Relaxed structures from a DFT study of SiF2 adsorbed on Ni/Si-terminated NiSi(111)

They can include metastable forms and reference structures, such as a clean host or a free molecule. Learned potentials proposed many of the starting structures, and made any amorphous part.

A slab (F2Ni42Si49), relaxed in rev-vdW-DF2 with the first 51 atoms held:
93
Lattice="12.2077 0 0 -3.6401 9.4845 0 0 0 25" pbc="T T F"
Si 10.925 0.632 6
Si 5.643 3.794 6
Si 0.36 6.955 6
Ni 10.224 2.833 6.214
Ni 4.942 5.995 6.214
Ni -0.341 9.156 6.214
Si 5.426 0.475 6.349
Si 0.144 3.637 6.349
Si 7.069 6.798 6.349
Si 1.746 1.488 6.425
Si 8.671 4.65 6.425
Si 3.389 7.811 6.425
Ni 3.874 2.291 6.56
Ni -1.409 5.453 6.56
Ni 5.516 8.614 6.56
Si 8.455 1.331 6.774
Si 3.172 4.492 6.774
Si -2.11 7.654 6.774
Ni 6.365 2.25 7.511
Ni 1.083 5.412 7.511
Ni 8.008 8.573 7.511
Ni -0.119 1.743 7.78
Ni 6.806 4.905 7.78
Ni 1.523 8.066 7.78
Si 9.998 2.662 8.517
Si 4.716 5.824 8.517
Si -0.567 8.985 8.517
Ni 2.372 1.702 8.731
Ni 9.297 4.863 8.731
Ni 4.015 8.025 8.731
Si 6.102 0.357 8.942
Si 4.499 2.505 8.866
Si 0.82 3.518 8.942
Si -0.783 5.667 8.866
Si 7.745 6.68 8.942
Si 6.142 8.828 8.866
Ni 8.229 1.16 9.077
Ni 2.947 4.321 9.077
Ni -2.336 7.483 9.077
Si 0.603 0.2 9.291
Si 7.528 3.361 9.291
Si 2.246 6.522 9.291
Ni 10.721 1.119 10.028
Ni 5.438 4.28 10.028
Ni 0.156 7.441 10.028
Ni 4.236 0.612 10.296
Ni -1.046 3.773 10.296
Ni 5.879 6.934 10.296
Si 2.147 1.531 11.033
Si 9.072 4.692 11.033
Si 3.789 7.854 11.033
Ni 6.719 0.567 11.234
Ni 8.376 6.882 11.216
Ni 1.431 3.724 11.259
Si 8.85 1.342 11.402
Si 3.575 4.498 11.416
Si -1.696 7.678 11.416
Si 5.183 2.368 11.502
Si -0.112 5.539 11.471
Si 6.82 8.689 11.469
Ni 0.387 0.004 11.57
Ni 7.319 3.194 11.606
Ni 2.021 6.33 11.583
Si -0.31 2.221 11.78
Si 6.602 5.4 11.789
Si 1.33 8.553 11.793
Ni 9.764 3.117 12.536
Ni 4.47 6.293 12.539
Ni -0.787 9.47 12.55
Ni -2.001 5.777 12.823
Ni 4.934 8.908 12.833
Ni 3.297 2.615 12.873
Si 6.587 0.307 13.638
Si 8.199 6.613 13.606
Ni 5.765 2.538 13.741
Si 1.249 3.443 13.667
Ni 0.43 5.674 13.705
Ni 7.379 8.832 13.691
Si 0.942 0.022 13.934
Si 2.567 6.353 13.939
Si 9.508 1.193 13.956
Ni -0.5 1.849 13.959
Si 4.21 4.399 14.047
Ni 6.397 5.035 13.961
Si -1.054 7.552 14.019
Ni 1.156 8.19 13.984
Si 7.909 3.25 14.091
Si 4.233 0.916 14.23
Si 5.841 7.229 14.229
Si -1.146 4.093 14.252
Si 9.347 3.975 15.882
F 9.006 5.368 16.618
F 9.476 2.932 17.098

A slab (F2Ni42Si49), relaxed in rev-vdW-DF2 with the first 51 atoms held:
93
Lattice="12.2077 0 0 -3.6401 9.4845 0 0 0 25" pbc="T T F"
Si 10.925 0.632 6
Si 5.643 3.794 6
Si 0.36 6.955 6
Ni 10.224 2.833 6.214
Ni 4.942 5.995 6.214
Ni -0.341 9.156 6.214
Si 5.426 0.475 6.349
Si 0.144 3.637 6.349
Si 7.069 6.798 6.349
Si 1.746 1.488 6.425
Si 8.671 4.65 6.425
Si 3.389 7.811 6.425
Ni 3.874 2.291 6.56
Ni -1.409 5.453 6.56
Ni 5.516 8.614 6.56
Si 8.455 1.331 6.774
Si 3.172 4.492 6.774
Si -2.11 7.654 6.774
Ni 6.365 2.25 7.511
Ni 1.083 5.412 7.511
Ni 8.008 8.573 7.511
Ni -0.119 1.743 7.78
Ni 6.806 4.905 7.78
Ni 1.523 8.066 7.78
Si 9.998 2.662 8.517
Si 4.716 5.824 8.517
Si -0.567 8.985 8.517
Ni 2.372 1.702 8.731
Ni 9.297 4.863 8.731
Ni 4.015 8.025 8.731
Si 6.102 0.357 8.942
Si 4.499 2.505 8.866
Si 0.82 3.518 8.942
Si -0.783 5.667 8.866
Si 7.745 6.68 8.942
Si 6.142 8.828 8.866
Ni 8.229 1.16 9.077
Ni 2.947 4.321 9.077
Ni -2.336 7.483 9.077
Si 0.603 0.2 9.291
Si 7.528 3.361 9.291
Si 2.246 6.522 9.291
Ni 10.721 1.119 10.028
Ni 5.438 4.28 10.028
Ni 0.156 7.441 10.028
Ni 4.236 0.612 10.296
Ni -1.046 3.773 10.296
Ni 5.879 6.934 10.296
Si 2.147 1.531 11.033
Si 9.072 4.692 11.033
Si 3.789 7.854 11.033
Ni 6.734 0.559 11.217
Ni 1.437 3.728 11.234
Ni 8.357 6.886 11.259
Si 8.87 1.353 11.416
Si 3.568 4.501 11.402
Si -1.707 7.659 11.416
Si 5.179 2.365 11.468
Si -0.099 5.529 11.501
Si 6.815 8.7 11.47
Ni 0.38 0.006 11.583
Ni 7.313 3.165 11.571
Ni 2.038 6.355 11.607
Si -0.311 2.229 11.793
Si 6.616 5.382 11.778
Si 1.32 8.561 11.788
Ni 9.78 3.146 12.549
Ni 4.483 6.276 12.534
Ni -0.81 9.453 12.538
Ni 3.294 2.583 12.832
Ni 4.926 8.935 12.824
Ni -1.983 5.774 12.872
Si 6.559 0.286 13.607
Si 1.307 3.466 13.638
Ni 5.739 2.505 13.691
Ni 0.483 5.696 13.741
Si 8.176 6.602 13.667
Ni 7.357 8.832 13.704
Si 0.927 0.027 13.938
Si 7.87 3.179 13.934
Si 9.516 1.227 14.017
Ni -0.483 1.863 13.983
Si 4.23 4.351 13.954
Ni 6.429 5.006 13.956
Si -1.071 7.558 14.046
Ni 1.117 8.193 13.961
Si 2.628 6.408 14.086
Si 4.201 0.903 14.228
Si -1.048 4.074 14.229
Si 5.782 7.25 14.251
Si 4.067 7.121 15.881
F 3.725 8.506 16.628
F 4.202 6.064 17.085

A slab (F2Ni42Si49), relaxed in rev-vdW-DF2 with the first 51 atoms held:
93
Lattice="12.2077 0 0 -3.6401 9.4845 0 0 0 25" pbc="T T F"
Si 10.925 0.632 6
Si 5.643 3.794 6
Si 0.36 6.955 6
Ni 10.224 2.833 6.214
Ni 4.942 5.995 6.214
Ni -0.341 9.156 6.214
Si 5.426 0.475 6.349
Si 0.144 3.637 6.349
Si 7.069 6.798 6.349
Si 1.746 1.488 6.425
Si 8.671 4.65 6.425
Si 3.389 7.811 6.425
Ni 3.874 2.291 6.56
Ni -1.409 5.453 6.56
Ni 5.516 8.614 6.56
Si 8.455 1.331 6.774
Si 3.172 4.492 6.774
Si -2.11 7.654 6.774
Ni 6.365 2.25 7.511
Ni 1.083 5.412 7.511
Ni 8.008 8.573 7.511
Ni -0.119 1.743 7.78
Ni 6.806 4.905 7.78
Ni 1.523 8.066 7.78
Si 9.998 2.662 8.517
Si 4.716 5.824 8.517
Si -0.567 8.985 8.517
Ni 2.372 1.702 8.731
Ni 9.297 4.863 8.731
Ni 4.015 8.025 8.731
Si 6.102 0.357 8.942
Si 4.499 2.505 8.866
Si 0.82 3.518 8.942
Si -0.783 5.667 8.866
Si 7.745 6.68 8.942
Si 6.142 8.828 8.866
Ni 8.229 1.16 9.077
Ni 2.947 4.321 9.077
Ni -2.336 7.483 9.077
Si 0.603 0.2 9.291
Si 7.528 3.361 9.291
Si 2.246 6.522 9.291
Ni 10.721 1.119 10.028
Ni 5.438 4.28 10.028
Ni 0.156 7.441 10.028
Ni 4.236 0.612 10.296
Ni -1.046 3.773 10.296
Ni 5.879 6.934 10.296
Si 2.147 1.531 11.033
Si 9.072 4.692 11.033
Si 3.789 7.854 11.033
Ni 1.451 3.719 11.224
Ni 8.35 6.876 11.272
Ni 6.694 0.579 11.427
Si 8.868 1.336 11.393
Si 5.164 2.401 11.436
Si 3.581 4.512 11.428
Si -1.703 7.626 11.415
Si 6.858 8.708 11.401
Si -0.102 5.523 11.478
Ni 7.325 3.153 11.557
Ni 2.038 6.342 11.62
Ni -3.231 9.479 11.561
Si -0.294 2.222 11.78
Si 6.605 5.364 11.763
Si 1.325 8.533 11.824
Ni -0.824 9.434 12.512
Ni 9.779 3.112 12.562
Ni 4.475 6.283 12.603
Ni 4.993 8.858 12.712
Ni -2.006 5.719 12.843
Ni 3.321 2.588 12.864
Si 1.279 3.402 13.619
Ni 7.418 8.805 13.616
Ni 5.79 2.539 13.662
Ni 0.422 5.605 13.698
Si 8.184 6.561 13.661
Si 0.964 0.068 13.906
Si 7.919 3.426 13.868
Ni 6.373 5.052 13.948
Si 4.415 0.775 13.98
Si 7.22 0.814 13.962
Si 9.612 1.145 13.962
Ni -0.468 1.839 13.977
Si 4.204 4.362 14.034
Si 2.55 6.305 14.022
Ni 0.877 8.023 13.977
Si -1.259 7.487 14.094
Si 5.839 7.29 14.24
Si -1.087 4.031 14.269
Si 2.68 8.494 15.141
F 5.405 7.48 15.802
F 2.798 8.473 16.745

A slab (F2Ni42Si49), relaxed in rev-vdW-DF2 with the first 51 atoms held:
93
Lattice="12.2077 0 0 -3.6401 9.4845 0 0 0 25" pbc="T T F"
Si 10.925 0.632 6
Si 5.643 3.794 6
Si 0.36 6.955 6
Ni 10.224 2.833 6.214
Ni 4.942 5.995 6.214
Ni -0.341 9.156 6.214
Si 5.426 0.475 6.349
Si 0.144 3.637 6.349
Si 7.069 6.798 6.349
Si 1.746 1.488 6.425
Si 8.671 4.65 6.425
Si 3.389 7.811 6.425
Ni 3.874 2.291 6.56
Ni -1.409 5.453 6.56
Ni 5.516 8.614 6.56
Si 8.455 1.331 6.774
Si 3.172 4.492 6.774
Si -2.11 7.654 6.774
Ni 6.365 2.25 7.511
Ni 1.083 5.412 7.511
Ni 8.008 8.573 7.511
Ni -0.119 1.743 7.78
Ni 6.806 4.905 7.78
Ni 1.523 8.066 7.78
Si 9.998 2.662 8.517
Si 4.716 5.824 8.517
Si -0.567 8.985 8.517
Ni 2.372 1.702 8.731
Ni 9.297 4.863 8.731
Ni 4.015 8.025 8.731
Si 6.102 0.357 8.942
Si 4.499 2.505 8.866
Si 0.82 3.518 8.942
Si -0.783 5.667 8.866
Si 7.745 6.68 8.942
Si 6.142 8.828 8.866
Ni 8.229 1.16 9.077
Ni 2.947 4.321 9.077
Ni -2.336 7.483 9.077
Si 0.603 0.2 9.291
Si 7.528 3.361 9.291
Si 2.246 6.522 9.291
Ni 10.721 1.119 10.028
Ni 5.438 4.28 10.028
Ni 0.156 7.441 10.028
Ni 4.236 0.612 10.296
Ni -1.046 3.773 10.296
Ni 5.879 6.934 10.296
Si 2.147 1.531 11.033
Si 9.072 4.692 11.033
Si 3.789 7.854 11.033
Ni 6.717 0.555 11.234
Ni 1.439 3.732 11.244
Ni 8.355 6.879 11.25
Si 8.842 1.322 11.406
Si 3.581 4.503 11.422
Si -1.709 7.66 11.413
Si 5.169 2.367 11.494
Si -0.11 5.538 11.482
Si 6.798 8.69 11.463
Ni 0.385 0.005 11.572
Ni 7.303 3.161 11.556
Ni 2.02 6.323 11.591
Si -0.286 2.227 11.746
Si 6.591 5.378 11.794
Si 1.335 8.544 11.791
Ni 9.779 3.087 12.502
Ni -0.773 9.447 12.518
Ni 4.47 6.3 12.558
Ni -1.994 5.763 12.837
Ni 3.291 2.608 12.867
Ni 4.942 8.959 12.903
Si 8.199 6.538 13.649
Si 6.572 0.28 13.655
Ni 5.772 2.517 13.713
Si 1.254 3.452 13.655
Ni 0.4 5.637 13.75
Ni 7.413 8.78 13.655
Ni -0.388 1.767 13.89
Si 7.9 3.338 13.875
Si -2.657 9.413 13.938
Si 4.205 4.38 14.044
Ni 6.387 5.038 13.989
Si 2.544 6.312 13.954
Si -1.039 7.537 14.019
Ni 1.16 8.164 13.979
Si 9.578 1.21 14.059
Si 4.226 0.896 14.211
Si 5.853 7.24 14.218
Si -1.195 4.034 14.26
Si 10.063 2.628 15.929
F 8.901 3.133 16.929
F 11.143 2.03 16.969

A slab (F2Ni42Si49), relaxed in rev-vdW-DF2 with the first 51 atoms held:
93
Lattice="12.2077 0 0 -3.6401 9.4845 0 0 0 25" pbc="T T F"
Si 10.925 0.632 6
Si 5.643 3.794 6
Si 0.36 6.955 6
Ni 10.224 2.833 6.214
Ni 4.942 5.995 6.214
Ni -0.341 9.156 6.214
Si 5.426 0.475 6.349
Si 0.144 3.637 6.349
Si 7.069 6.798 6.349
Si 1.746 1.488 6.425
Si 8.671 4.65 6.425
Si 3.389 7.811 6.425
Ni 3.874 2.291 6.56
Ni -1.409 5.453 6.56
Ni 5.516 8.614 6.56
Si 8.455 1.331 6.774
Si 3.172 4.492 6.774
Si -2.11 7.654 6.774
Ni 6.365 2.25 7.511
Ni 1.083 5.412 7.511
Ni 8.008 8.573 7.511
Ni -0.119 1.743 7.78
Ni 6.806 4.905 7.78
Ni 1.523 8.066 7.78
Si 9.998 2.662 8.517
Si 4.716 5.824 8.517
Si -0.567 8.985 8.517
Ni 2.372 1.702 8.731
Ni 9.297 4.863 8.731
Ni 4.015 8.025 8.731
Si 6.102 0.357 8.942
Si 4.499 2.505 8.866
Si 0.82 3.518 8.942
Si -0.783 5.667 8.866
Si 7.745 6.68 8.942
Si 6.142 8.828 8.866
Ni 8.229 1.16 9.077
Ni 2.947 4.321 9.077
Ni -2.336 7.483 9.077
Si 0.603 0.2 9.291
Si 7.528 3.361 9.291
Si 2.246 6.522 9.291
Ni 10.721 1.119 10.028
Ni 5.438 4.28 10.028
Ni 0.156 7.441 10.028
Ni 4.236 0.612 10.296
Ni -1.046 3.773 10.296
Ni 5.879 6.934 10.296
Si 2.147 1.531 11.033
Si 9.072 4.692 11.033
Si 3.789 7.854 11.033
Ni 6.724 0.559 11.234
Ni 1.428 3.721 11.239
Ni 8.356 6.885 11.248
Si 8.858 1.352 11.407
Si 3.572 4.492 11.418
Si -1.715 7.682 11.404
Si 5.168 2.37 11.494
Si -0.114 5.543 11.463
Si 6.8 8.695 11.453
Ni 0.37 0.028 11.593
Ni 7.314 3.167 11.587
Ni 2.021 6.324 11.582
Si -0.328 2.235 11.794
Si 6.598 5.379 11.796
Si 1.33 8.546 11.787
Ni 4.481 6.287 12.532
Ni -0.786 9.455 12.528
Ni 9.779 3.135 12.586
Ni -2.005 5.8 12.817
Ni 3.27 2.61 12.864
Ni 4.932 8.922 12.859
Si 6.557 0.268 13.637
Si 1.214 3.438 13.619
Si 8.19 6.538 13.647
Ni 5.732 2.501 13.718
Ni 0.437 5.672 13.695
Ni 7.385 8.755 13.654
Si 2.577 6.334 13.941
Si -2.686 9.421 13.942
Si 9.523 1.203 13.954
Ni -0.47 1.742 14.02
Si 7.865 3.206 13.965
Si 4.206 4.386 14.035
Ni 6.411 4.995 13.986
Si -1.04 7.549 14.029
Ni 1.158 8.168 13.976
Si 4.2 0.894 14.222
Si 5.835 7.2 14.22
Si -1.2 4.212 14.292
Si -0.918 2.665 16.013
F 10.075 2.283 16.996
F 0.302 2.935 17.023
